Relaxed structures: P-6m2 GaSe(0001) on Pnma YCuS2(100)

2 cells of GaSe(0001) on 1 of YCuS2(100), with [1-210] along [010]; the film is strained by +4.5% and −4.3% in the plane and −0.1% along its normal. The learned potential PET-MAD placed the film on the substrate, for up to three pairs of terminations. DFT then relaxed up to 6 Å on each side of the interface, with the rest of the substrate held and the rest of the film rigid, and the same atoms of each slab alone.

The interface (6 Cu, 16 Ga, 12 S, 16 Se and 6 Y atoms), relaxed in r2SCAN+rVV10:
56
Lattice="3.9301 0 0 0 6.2292 0 0 0 64" pbc="T T F"
S 2.951 4.713 6.868
Y 0.985 6.043 7.924
Cu 2.96 3.857 8.973
S 2.947 1.51 9.075
Cu 0.983 2.311 10.199
S 0.985 4.642 10.185
Y 2.949 6.207 11.409
S 0.983 1.491 12.341
S 2.948 4.606 13.572
Y 0.983 3.086 14.513
Cu 2.948 5.463 15.688
S 2.948 1.57 15.792
S 0.983 4.659 16.82
Cu 0.983 0.766 16.924
Y 2.948 3.143 18.099
S 0.983 1.623 19.04
S 2.948 4.738 20.271
Y 0.982 0.021 21.2
S 2.946 1.607 22.392
Cu 2.946 3.958 22.422
Cu 0.98 2.402 23.523
S 0.982 4.74 23.564
Y 2.946 0.213 24.695
S 0.981 1.601 25.643
Se 0.985 3.684 28.337
Se 2.95 0.501 28.392
Ga 2.95 2.684 29.477
Ga 0.985 5.775 29.553
Ga 2.95 2.668 31.929
Ga 0.985 5.784 31.966
Se 2.95 0.532 33.1
Se 0.985 3.646 33.1
Se 2.952 2.639 36.37
Se 0.987 5.753 36.37
Ga 0.986 1.657 37.523
Ga 2.951 4.771 37.523
Ga 0.987 1.658 39.955
Ga 2.952 4.772 39.955
Se 2.952 2.64 41.108
Se 0.987 5.755 41.108
Se 2.949 0.53 44.379
Se 0.984 3.645 44.379
Ga 2.949 2.665 45.533
Ga 0.983 5.78 45.533
Ga 2.95 2.666 47.966
Ga 0.985 5.781 47.966
Se 2.95 0.532 49.121
Se 0.985 3.646 49.121
Se 2.952 2.639 52.391
Se 0.987 5.753 52.391
Ga 0.987 1.66 53.546
Ga 2.952 4.774 53.546
Ga 0.988 1.661 55.985
Ga 2.953 4.776 55.985
Se 2.954 2.641 57.142
Se 0.989 5.755 57.142

The slab of Pnma YCuS2(100) alone (6 Cu, 12 S and 6 Y atoms), relaxed in r2SCAN+rVV10:
24
Lattice="3.9301 0 0 0 6.2292 0 0 0 32" pbc="T T F"
S 2.951 4.713 6.562
Y 0.985 6.043 7.618
Cu 2.96 3.857 8.666
S 2.947 1.51 8.77
Cu 0.983 2.311 9.893
S 0.985 4.642 9.879
Y 2.949 6.207 11.102
S 0.983 1.491 12.035
S 2.948 4.606 13.266
Y 0.983 3.086 14.207
Cu 2.948 5.463 15.382
S 2.948 1.57 15.486
S 0.983 4.659 16.514
Cu 0.983 0.766 16.618
Y 2.948 3.143 17.793
S 0.983 1.623 18.734
S 2.948 4.738 19.965
Y 0.982 0.019 20.898
S 2.947 1.604 22.11
Cu 2.947 3.944 22.113
Cu 0.98 2.387 23.313
S 0.982 4.721 23.252
Y 2.947 0.201 24.377
S 0.982 1.53 25.426

The strained slab of P-6m2 GaSe(0001) alone (16 Ga and 16 Se atoms), relaxed in r2SCAN+rVV10:
32
Lattice="3.9301 0 0 0 6.2292 0 0 0 43.2" pbc="T T F"
Se 2.949 0.531 7.203
Se 0.984 3.645 7.203
Ga 2.947 2.665 8.36
Ga 0.982 5.779 8.36
Ga 2.95 2.663 10.8
Ga 0.985 5.779 10.8
Se 2.95 0.528 11.956
Se 0.985 3.643 11.956
Se 2.952 2.635 15.226
Se 0.987 5.749 15.226
Ga 0.986 1.653 16.378
Ga 2.951 4.767 16.378
Ga 0.987 1.654 18.81
Ga 2.952 4.769 18.81
Se 2.952 2.637 19.964
Se 0.987 5.751 19.964
Se 2.949 0.527 23.235
Se 0.984 3.641 23.235
Ga 2.949 2.662 24.389
Ga 0.983 5.776 24.389
Ga 2.95 2.663 26.821
Ga 0.985 5.777 26.821
Se 2.95 0.528 27.977
Se 0.985 3.643 27.977
Se 2.952 2.635 31.247
Se 0.987 5.749 31.247
Ga 0.987 1.656 32.401
Ga 2.952 4.771 32.401
Ga 0.988 1.657 34.841
Ga 2.953 4.772 34.841
Se 2.954 2.637 35.997
Se 0.989 5.752 35.997

The interface (6 Cu, 16 Ga, 12 S, 16 Se and 6 Y atoms), relaxed in r2SCAN+rVV10:
56
Lattice="3.9301 0 0 0 6.2292 0 0 0 64" pbc="T T F"
S 2.951 4.713 6.87
Y 0.985 6.043 7.926
Cu 2.96 3.857 8.974
S 2.947 1.51 9.077
Cu 0.983 2.311 10.201
S 0.985 4.642 10.187
Y 2.949 6.207 11.41
S 0.983 1.491 12.343
S 2.948 4.606 13.574
Y 0.983 3.086 14.514
Cu 2.948 5.463 15.69
S 2.948 1.57 15.794
S 0.983 4.659 16.822
Cu 0.983 0.766 16.926
Y 2.948 3.143 18.101
S 0.983 1.623 19.042
S 2.948 4.738 20.273
Y 0.983 0.021 21.201
S 2.947 1.608 22.393
Cu 2.946 3.959 22.424
Cu 0.981 2.402 23.522
S 0.983 4.74 23.566
Y 2.948 0.214 24.696
S 0.983 1.602 25.643
Se 0.995 3.689 28.335
Se 2.959 0.506 28.39
Ga 2.96 2.689 29.474
Ga 0.995 5.781 29.551
Ga 2.961 2.67 31.926
Ga 0.995 5.786 31.963
Se 2.961 0.534 33.097
Se 0.996 3.648 33.097
Se 0.993 1.538 36.368
Se 2.958 4.653 36.368
Ga 2.957 0.558 37.522
Ga 0.992 3.673 37.522
Ga 2.958 0.56 39.954
Ga 0.993 3.674 39.954
Se 0.993 1.54 41.109
Se 2.958 4.654 41.109
Se 2.96 0.532 44.38
Se 0.995 3.646 44.38
Ga 2.959 2.664 45.532
Ga 0.994 5.779 45.532
Ga 2.961 2.666 47.964
Ga 0.996 5.78 47.964
Se 2.961 0.534 49.118
Se 0.996 3.648 49.118
Se 0.993 1.538 52.388
Se 2.958 4.653 52.388
Ga 2.958 0.56 53.543
Ga 0.993 3.675 53.543
Ga 2.958 0.558 55.982
Ga 0.993 3.673 55.982
Se 0.994 1.538 57.139
Se 2.959 4.652 57.139

The strained slab of P-6m2 GaSe(0001) alone (16 Ga and 16 Se atoms), relaxed in r2SCAN+rVV10:
32
Lattice="3.9301 0 0 0 6.2292 0 0 0 43.2" pbc="T T F"
Se 2.965 0.535 7.204
Se 1 3.65 7.204
Ga 2.963 2.669 8.36
Ga 0.997 5.784 8.36
Ga 2.963 2.665 10.799
Ga 0.999 5.78 10.799
Se 2.963 0.53 11.954
Se 0.998 3.645 11.954
Se 0.995 1.535 15.225
Se 2.96 4.649 15.225
Ga 2.959 0.555 16.379
Ga 0.994 3.669 16.379
Ga 2.96 0.556 18.812
Ga 0.995 3.671 18.812
Se 0.995 1.536 19.967
Se 2.96 4.651 19.967
Se 2.962 0.528 23.237
Se 0.997 3.643 23.237
Ga 2.961 2.661 24.39
Ga 0.996 5.775 24.39
Ga 2.963 2.662 26.821
Ga 0.998 5.777 26.821
Se 2.963 0.53 27.975
Se 0.998 3.645 27.975
Se 0.995 1.535 31.246
Se 2.96 4.649 31.246
Ga 2.96 0.557 32.4
Ga 0.995 3.671 32.4
Ga 2.96 0.555 34.839
Ga 0.995 3.669 34.839
Se 0.996 1.534 35.996
Se 2.961 4.649 35.996
